Relaxed surfaces of Ti8NC7 (Fm-3m)

Miller indices refer to the conventional cell with roughly a = 8.6 Å. A slab's termination, or an adsorbate's site, needn't be the most stable one. Unless it was free, the lattice is the bulk crystal's, which may come from another functional.

A (100) slab (21 C, 3 N and 24 Ti atoms), relaxed in r2SCAN with the first 16 atoms held:
48
Lattice="6.102 0 0 0 6.102 0 0 0 25.4879" pbc="T T F"
C 0 0 11.665
C 3.051 0 11.665
Ti 1.525 1.525 11.665
Ti 4.577 1.525 11.665
C 0 3.051 11.665
N 3.051 3.051 11.665
Ti 1.525 4.577 11.665
Ti 4.577 4.577 11.665
Ti 0 0 13.821
Ti 3.051 0 13.822
C 1.526 1.526 13.822
C 4.577 1.526 13.822
Ti 0 3.051 13.822
Ti 3.051 3.051 13.823
C 1.526 4.577 13.822
C 4.577 4.577 13.822
C 3.051 0 7.313
C 0 3.051 7.313
C 3.051 3.051 7.332
N 0 0 7.372
Ti 1.522 1.522 7.437
Ti 4.58 1.522 7.437
Ti 1.522 4.58 7.437
Ti 4.58 4.58 7.437
Ti 0 0 9.536
Ti 3.051 0 9.535
C 1.526 1.526 9.49
C 4.576 1.526 9.49
Ti 0 3.051 9.535
Ti 3.051 3.051 9.536
C 1.526 4.576 9.49
C 4.576 4.576 9.49
N 0 0 16
C 3.051 0 15.994
Ti 1.53 1.53 15.954
Ti 4.572 1.53 15.954
C 0 3.051 15.994
C 3.051 3.051 15.987
Ti 1.53 4.572 15.954
Ti 4.572 4.572 15.954
Ti 0 0 18.022
Ti 3.051 0 18.057
Ti 0 3.051 18.057
Ti 3.051 3.051 18.057
C 1.522 1.522 18.156
C 4.58 1.522 18.156
C 1.522 4.58 18.156
C 4.58 4.58 18.156
